Relaxed structures from a DFT study of interstitial H near the interface of Hf0.5Zr0.5O2/SiO2 on Si(001)

They can include metastable forms and reference structures, such as a clean host or a free molecule. Learned potentials proposed many of the starting structures, and made any amorphous part.

A periodic cell (H9Hf34O260Si244Zr32, net moment 1 μB), relaxed in HSE06:
579
Lattice="10.8885 10.8885 0 -10.8885 10.8885 0 1.0861 -0.355 38.0228" pbc="T T T"
O -2.565 8.113 0.213
O -8.033 13.613 0.158
O 2.851 13.614 0.156
O -2.567 18.999 0.216
Si -1.423 9.267 0.268
Si -6.857 14.737 0.295
Si 4.028 14.737 0.292
Si -1.425 20.153 0.27
Si 1.597 1.725 0.422
Si 2.009 7.053 0.38
Si -6.781 9.388 0.434
Si 4.107 9.39 0.435
Si 1.594 12.613 0.421
Si 2.008 17.94 0.381
Si -3.68 6.971 0.502
Si -3.682 17.858 0.504
Si -1.71 3.572 0.624
Si -3.382 12.684 0.585
Si 7.505 12.684 0.584
Si -1.711 14.461 0.624
Si 0.245 8.147 1.55
Si -8.059 10.942 1.627
Si 2.828 10.943 1.627
Si 0.244 19.035 1.551
Si 3.026 5.459 1.724
Si -2.406 10.903 1.72
Si 8.481 10.902 1.719
Si -5.217 13.668 1.668
Si 5.668 13.669 1.662
Si 3.025 16.347 1.723
Si -2.576 5.386 1.806
Si -5.251 8.19 1.75
Si 5.636 8.191 1.752
Si -2.577 16.272 1.81
Si 0.103 2.759 1.857
Si 0.102 13.648 1.858
Si -1.101 6.794 3
Si -9.361 9.533 3.001
Si 1.526 9.535 3.001
Si -6.618 12.267 2.985
Si 4.269 12.268 2.983
Si -1.101 17.682 3.001
Si 1.558 4.157 3.071
Si -6.548 6.8 3.127
Si 4.341 6.8 3.13
Si -3.855 9.57 3.051
Si 7.033 9.57 3.051
Si 1.558 15.045 3.071
Si -1.106 1.292 3.192
Si -3.97 4.111 3.154
Si -1.106 12.181 3.195
Si -3.966 14.996 3.164
Si -2.547 2.712 4.426
Si 0.211 5.488 4.442
Si -7.978 8.19 4.385
Si -2.484 8.164 4.373
Si 2.909 8.192 4.385
Si -5.26 10.915 4.387
Si 5.627 10.917 4.385
Si -7.962 13.628 4.381
Si -2.541 13.596 4.439
Si 2.926 13.629 4.381
Si 0.212 16.376 4.443
Si -2.484 19.053 4.373
Si -5.248 5.468 4.536
Si 5.641 5.467 4.54
Si -10.634 10.835 4.495
Si 0.255 10.836 4.498
Si -1.168 4.092 5.763
Si 4.248 4.082 5.805
Si -3.835 6.836 5.803
Si 1.566 6.847 5.779
Si 7.055 6.837 5.805
Si -6.607 9.543 5.76
Si -1.154 9.498 5.797
Si 4.282 9.545 5.76
Si -9.287 12.259 5.786
Si -3.91 12.252 5.781
Si 1.604 12.261 5.789
Si 6.979 12.259 5.772
Si -1.159 14.981 5.774
Si 4.25 14.972 5.802
Si 1.567 17.735 5.779
Si -1.153 20.386 5.795
Si 0.196 2.727 7.117
Si 2.906 5.475 7.134
Si -5.232 8.191 7.136
Si 5.658 8.194 7.135
Si -2.528 10.886 7.114
Si 8.36 10.894 7.102
Si -5.255 13.618 7.141
Si 0.211 13.618 7.132
Si 5.636 13.621 7.136
Si 2.909 16.363 7.134
Si -2.5 5.45 7.162
Si 0.205 8.16 7.166
Si -7.941 10.905 7.158
Si 2.95 10.908 7.161
Si -2.498 16.338 7.165
Si 0.205 19.046 7.165
Si -1.177 1.36 8.473
Si -3.89 4.084 8.496
Si 1.533 4.119 8.464
Si -6.597 6.811 8.491
Si -1.15 6.81 8.535
Si 4.294 6.811 8.489
Si -9.321 9.529 8.498
Si -3.867 9.548 8.499
Si 1.571 9.53 8.5
Si 7.025 9.561 8.485
Si -6.585 12.27 8.52
Si -1.175 12.251 8.473
Si 4.314 12.271 8.52
Si -3.894 14.974 8.496
Si 1.558 15.007 8.488
Si -1.149 17.699 8.536
Si 2.915 2.789 9.802
Si 0.168 10.872 9.828
Si 11.049 10.862 9.83
Si 2.955 13.679 9.833
Si 0.205 5.445 9.88
Si 5.644 5.447 9.862
Si -5.24 5.45 9.859
Si -7.942 8.18 9.859
Si -2.526 8.182 9.878
Si 2.953 8.183 9.86
Si 8.357 8.194 9.859
Si -5.202 10.913 9.865
Si 5.696 10.918 9.863
Si -2.544 13.596 9.851
Si 8.347 13.598 9.853
Si 0.207 16.332 9.885
Si 1.551 1.381 11.062
Si 1.568 12.269 11.067
Si -1.204 4.087 11.194
Si 4.272 4.112 11.232
Si -3.902 6.819 11.22
Si 1.581 6.821 11.214
Si 6.986 6.831 11.204
Si -6.538 9.534 11.197
Si 4.364 9.538 11.194
Si -1.198 14.964 11.192
Si 1.58 17.709 11.222
Si -1.185 9.545 11.265
Si 9.699 9.53 11.267
Si -3.867 12.246 11.28
Si 7.028 12.248 11.285
Si 4.319 14.997 11.268
Si 0.172 2.656 12.431
Si -7.939 10.968 12.392
Si 2.98 10.981 12.396
Si 0.19 13.547 12.43
Si -2.535 16.379 12.534
Si -2.55 5.467 12.573
Si 2.965 5.525 12.605
Si -5.208 8.183 12.634
Si 0.221 8.178 12.575
Si 5.685 8.183 12.633
Si -5.297 13.597 12.582
Si 2.971 16.41 12.604
Si 0.208 19.048 12.592
Si -2.572 10.848 12.701
Si 8.331 10.851 12.697
Si 5.682 13.625 12.655
Si 1.53 4.049 13.7
Si -9.232 9.602 13.744
Si 1.689 9.601 13.728
Si 1.548 14.93 13.708
Si -4.235 15.309 13.712
Si -1.155 6.82 13.927
Si -1.032 12.144 13.895
Si -6.631 12.193 13.918
Si 4.289 12.208 13.925
Si 9.785 12.213 13.927
Si 4.213 6.975 14.047
Si 7.016 15.015 14.027
Si -1.163 17.677 13.955
Si -6.634 6.925 14.054
Si -3.885 9.476 14.159
Si 7.008 9.479 14.15
H -3.193 14.266 14.775
Si 2.616 2.523 15.059
Si 0.048 5.182 15.062
Si 2.635 13.407 15.072
Si 0.074 16.051 15.086
Si 0.559 0.189 15.165
Si -2.159 2.97 15.192
Si -7.612 8.782 15.217
Si 3.277 8.811 15.223
Si -5.795 10.406 15.225
Si 5.107 10.414 15.23
Si 0.608 11.046 15.152
Si -5.029 5.77 15.319
Si 5.775 5.855 15.323
Si -1.921 13.65 15.378
Si -2.637 7.843 15.472
Si 8.233 7.84 15.473
O 1.555 1.405 15.595
O 1.573 12.283 15.598
O -1.045 4.089 15.664
O -0.957 14.914 15.74
O -3.821 6.768 15.769
O 7.043 6.772 15.776
H 0.835 5.804 16.148
H 0.866 16.701 16.152
O 3.056 3.32 16.404
O 3.045 14.22 16.417
O 8.188 13.096 16.532
O 0.335 10.252 16.561
H -5.52 10.843 16.624
H 5.392 10.85 16.627
O 0.331 21.156 16.575
O 5.103 5.42 16.737
O 2.51 8.68 16.698
O -2.467 12.915 16.718
O 5.134 16.295 16.731
O 2.503 19.56 16.69
O -1.963 8.09 16.958
O -1.979 18.983 16.958
Si 1.302 9.379 17.547
Si 1.301 20.268 17.544
O -4.308 14.46 17.738
O 6.519 14.475 17.924
Si 2.623 3.37 17.959
O -0.815 5.932 18.009
Si 7.894 13.63 18.03
Si 2.605 14.282 17.971
O -0.825 16.831 18.007
O 1.119 4.011 18.108
Si -2.964 13.622 18.092
O 1.095 14.902 18.119
Si -5.51 15.496 18.096
Si 5.337 15.552 18.142
Si -1.08 7.518 18.206
O 0.351 8.267 18.23
Si -1.09 18.417 18.203
O 0.344 19.158 18.222
O -1.621 3.491 18.503
O 3.911 4.13 18.624
O -8.228 12.777 18.571
O 2.672 12.801 18.584
O -1.638 14.424 18.598
O 3.854 15.094 18.639
Si -0.347 4.514 18.658
O -8.908 10.26 18.719
O 1.971 10.28 18.713
Si -0.348 15.435 18.693
O 7.482 12.428 19.002
O -3.502 12.535 19.13
O 6.012 5.489 19.296
O -4.95 5.597 19.32
Si -8.817 11.65 19.548
Si 2.075 11.665 19.547
O -1.855 7.76 19.638
O -1.856 18.659 19.64
O 0.568 1.26 19.924
O 0.578 12.172 19.931
O -4.237 10.136 20.024
O 6.655 10.116 20.004
O -0.148 4.756 20.235
Si -3.359 11.48 20.331
Si 7.533 11.467 20.287
O -0.12 15.703 20.259
O -1.759 11.187 20.434
O 9.123 11.159 20.48
Si -4.509 5.236 20.837
Si -4.498 16.092 20.841
O -7.947 11.503 20.895
O 2.946 11.503 20.891
Si -0.5 1.041 21.09
O -3.06 4.595 21.116
Si -0.5 11.941 21.084
Si -1.674 8.016 21.235
O -3.053 15.467 21.164
Si -1.674 18.908 21.237
Hf -4.887 8.841 21.348
Hf 6.002 8.828 21.328
O -4.524 6.709 21.532
O 6.359 6.693 21.5
O -5.599 15.073 21.488
O 5.29 15.089 21.482
O -0.498 8.972 21.596
O -0.501 19.864 21.611
O 3.269 5.787 21.718
O 7.076 12.128 21.677
O 3.264 16.68 21.724
Zr -1.157 4.493 21.843
O -3.765 12.095 21.752
O -0.851 2.431 21.918
O -6.732 8.267 21.941
O 4.155 8.265 21.935
O -0.851 13.326 21.921
Zr -1.143 15.388 21.856
O -3.016 8.601 22.046
O 7.865 8.592 22.044
O -1.547 6.619 22.102
O -1.545 17.51 22.102
O 2.867 3.175 22.217
Si 3.902 4.396 22.249
O 1.565 7.715 22.197
O 2.868 14.067 22.213
Si 3.901 15.289 22.247
O 1.565 18.609 22.203
O 0.143 0.301 22.382
Si 3.031 7.213 22.423
O 0.125 11.187 22.378
Si 3.03 18.106 22.429
O -5.465 10.289 22.646
O 5.434 10.282 22.621
Hf -7.738 11.957 22.81
Hf 3.146 11.961 22.804
O 0.402 4.81 23.19
Zr 0.699 9.25 23.155
O 0.409 15.707 23.201
Zr 0.699 20.141 23.164
O -8.296 9.997 23.324
O 2.591 9.998 23.31
Zr -3.296 6.663 23.368
Zr -3.296 17.547 23.358
Hf -4.3 11.756 23.623
Hf 6.59 11.767 23.572
O -5.993 12.839 23.632
O 4.894 12.838 23.613
O 1.597 1.844 23.765
O 1.592 12.736 23.756
O 3.849 4.625 23.903
O -4.414 5.046 23.874
O 3.851 15.511 23.903
O -4.413 15.935 23.875
Hf -0.446 1.574 23.985
O -2.027 4.9 23.975
Hf -0.449 12.462 23.988
O 8.416 12.894 24.043
O -2.022 15.788 23.979
O 3.352 7.231 24.093
O -5.004 7.635 24.102
O 5.885 7.633 24.09
O -2.469 12.897 24.074
O 3.351 18.121 24.1
Hf 1.854 3.85 24.226
Zr -6.448 9.222 24.187
Zr 4.445 9.225 24.169
Hf 1.856 14.739 24.232
O 0.587 7.854 24.715
O 0.586 18.743 24.724
Zr -0.456 6.047 24.784
O -2.161 7.469 24.837
O -0.253 10.66 24.798
O 10.635 10.661 24.799
Zr -0.457 16.938 24.791
O -2.167 18.351 24.834
O 6.242 10.184 24.943
Hf 5.046 5.952 25.043
O -4.648 10.172 24.973
Hf 5.047 16.838 25.045
O -7.171 11.232 25.137
O 3.713 11.236 25.123
Zr -3.372 14.535 25.079
Zr 7.515 14.531 25.073
O 0.12 3.088 25.311
O 0.123 13.975 25.314
O 1.392 5.503 25.5
O 1.391 16.39 25.511
O -4.31 12.596 25.599
O 6.58 12.598 25.571
Zr -6.347 13.109 25.787
Zr 4.545 13.104 25.774
O 2.709 3.033 25.953
O 2.714 13.917 25.952
O -5.297 14.936 25.984
O 5.592 14.932 25.982
Hf 2.154 7.339 26.067
O -7.183 8.788 26.095
O 3.705 8.79 26.078
Hf 2.154 18.226 26.076
O -4.18 6.287 26.382
O 6.704 6.293 26.384
O 3.764 6.065 26.57
O -2.261 9.772 26.597
O 8.628 9.768 26.587
O 3.766 16.95 26.573
O -1.094 6.015 26.662
O -1.099 16.906 26.665
Hf -2.58 7.595 26.846
Hf 8.307 7.597 26.843
Hf -0.35 10.461 26.845
Hf 10.538 10.459 26.845
Zr -4.059 10.648 26.844
Zr 6.833 10.653 26.815
O 1.468 0.796 26.928
O 1.273 9.138 26.935
O 1.469 11.684 26.927
O 1.273 20.027 26.941
O -2.897 3.764 26.972
Zr -7.862 10.488 26.981
Zr 3.028 10.487 26.97
O -2.897 14.659 26.978
O -0.944 1.486 27.124
O -0.943 12.376 27.13
Hf 0.932 2.734 27.216
Hf 0.933 13.622 27.218
O -6.177 11.798 27.413
O 4.716 11.792 27.398
O -4.353 8.807 27.639
O 6.528 8.821 27.629
Zr -4.386 4.937 27.952
Zr -4.388 15.832 27.954
O 1.9 6.891 28.11
O -0.922 7.931 28.109
O 1.904 17.781 28.116
O -0.923 18.822 28.11
O 7.277 12.045 28.237
O -0.496 3.936 28.267
O -3.608 12.046 28.254
O -0.494 14.828 28.27
O 2.25 3.778 28.394
O 2.251 14.665 28.394
Hf -2.009 13.416 28.465
Hf 8.878 13.41 28.46
O -5.972 14.563 28.51
O 4.918 14.559 28.51
Zr 3.355 5.489 28.561
O -2.86 6.184 28.607
Zr 3.358 16.374 28.563
O -2.864 17.079 28.608
Hf -0.927 5.877 28.824
Hf -0.931 16.769 28.826
O -5.679 6.41 28.92
O 5.206 6.417 28.917
O -0.27 10.344 28.936
O 10.617 10.345 28.936
O -8.12 9.72 28.962
O 2.775 9.716 28.952
Zr 0.823 8.527 29.055
Zr 0.821 19.416 29.059
Zr -5.278 12.795 29.272
Zr 5.61 12.786 29.268
O 0.917 1.879 29.441
O 0.916 12.768 29.44
Hf -5.106 8.335 29.471
Hf 5.78 8.346 29.464
O -3.59 14.37 29.485
O 7.299 14.365 29.481
O -5.478 10.467 29.699
O 5.409 10.476 29.705
O -7.144 12.402 29.971
O 3.741 12.401 29.963
O 0.185 6.946 30.196
O 0.183 17.834 30.198
Hf 2.359 2.971 30.283
O -1.631 12.775 30.348
O 9.255 12.771 30.344
Hf 2.359 13.859 30.283
O 2.907 5.102 30.447
O 2.906 15.989 30.449
O -3.502 8.216 30.468
O 7.382 8.222 30.464
Hf -7.266 10.372 30.595
Hf 3.615 10.372 30.591
Zr -0.002 11.386 30.661
Zr 10.886 11.386 30.662
O -1.336 4.669 30.828
O -1.337 15.559 30.829
O -6.46 8.487 30.981
O 4.427 8.49 30.977
O 0.899 9.37 30.969
O 0.89 20.258 30.973
O -5.04 13.408 31.334
O 5.847 13.406 31.33
Zr -2.966 14.148 31.491
Zr 7.922 14.148 31.487
O 1.972 0.861 31.681
O 1.062 3.697 31.732
O 1.973 11.752 31.679
O 1.061 14.585 31.733
Si -0.301 4.509 32.046
Si -3.164 8.425 32.029
Si 7.721 8.428 32.025
Si -0.302 15.398 32.046
O 3.506 3.386 32.149
O 3.506 14.273 32.147
O -3.802 4.955 32.174
Hf 0.283 7.873 32.227
O -3.801 15.845 32.177
Hf 0.279 18.76 32.229
O 2.41 7.223 32.34
O -1.704 7.87 32.285
O 2.409 18.11 32.343
O -1.708 18.757 32.283
O -3.409 9.973 32.398
O 7.478 9.975 32.397
O -1.001 11.017 32.374
O 9.887 11.02 32.375
Zr 2.521 5.194 32.553
Si -6.056 13.498 32.605
Si 4.833 13.497 32.602
Zr 2.52 16.081 32.553
O 0.352 5.824 32.701
O -3.074 12.613 32.719
O 7.814 12.615 32.718
O 0.35 16.712 32.703
O -7.661 9.852 32.774
O 3.226 9.853 32.772
O -4.363 7.616 32.86
O 6.522 7.618 32.856
O 4.753 5.975 33.047
Hf -6.818 7.967 33.041
Hf 4.073 7.969 33.038
Si -2.472 11.154 33.017
Si 8.415 11.156 33.017
O -6.62 12.018 32.981
O 4.269 12.017 32.98
O 4.754 16.863 33.049
Si -8.129 11.374 33.073
Si 2.76 11.374 33.072
O -1.098 3.606 33.167
Si -4.49 5.967 33.194
Si 6.397 5.968 33.194
O -1.1 14.494 33.166
O -5.457 14.214 33.941
O 5.431 14.213 33.938
O 0.308 8.723 34.019
O 0.304 19.611 34.02
O 1.936 0.79 34.392
O 1.934 11.68 34.39
O 2.45 5.242 34.506
O 2.449 16.129 34.507
O -3.681 5.854 34.603
O -2.628 10.972 34.638
O 8.258 10.973 34.637
O -3.685 16.747 34.605
Si -0.887 3.447 34.824
Si -0.889 14.335 34.824
O 3.43 7.652 34.899
O 3.427 18.539 34.902
O 0.635 2.888 35.174
O 0.633 13.777 35.173
O -1.612 7.468 35.34
O -2.08 13.402 35.344
O 8.809 13.402 35.343
O -1.615 18.357 35.343
O 3.492 2.54 35.425
O -1.243 4.915 35.384
O 3.491 13.428 35.423
O -1.246 15.803 35.383
Si 1.966 1.951 35.533
Si 2.462 6.494 35.53
Si -0.123 8.152 35.454
Si 1.964 12.84 35.531
Si -5.773 13.692 35.468
Si 5.114 13.692 35.465
Si 2.459 17.38 35.531
Si -0.126 19.039 35.455
Si -2.387 6.067 35.571
O -4.678 12.477 35.608
O 6.21 12.478 35.607
Si -2.39 16.956 35.573
Si -3.068 12.148 35.653
Si 7.82 12.149 35.652
O 0.956 7.01 35.824
O 0.952 17.895 35.823
O -0.079 9.231 36.697
O -5.451 14.692 36.715
O 5.435 14.694 36.712
O -0.08 20.118 36.698
O 1.882 1.256 36.993
O 2.888 5.922 36.99
O 1.88 12.145 36.991
O 2.885 16.809 36.991
O -3.012 6.007 37.067
O -3.013 16.893 37.069
H -5.05 9.604 37.245
H 5.839 9.608 37.248
O -2.732 11.697 37.155
O 8.157 11.697 37.154
H -0.149 3.636 37.313
H -0.15 14.528 37.315
O -6.781 7.905 37.987
O 4.107 7.907 37.987
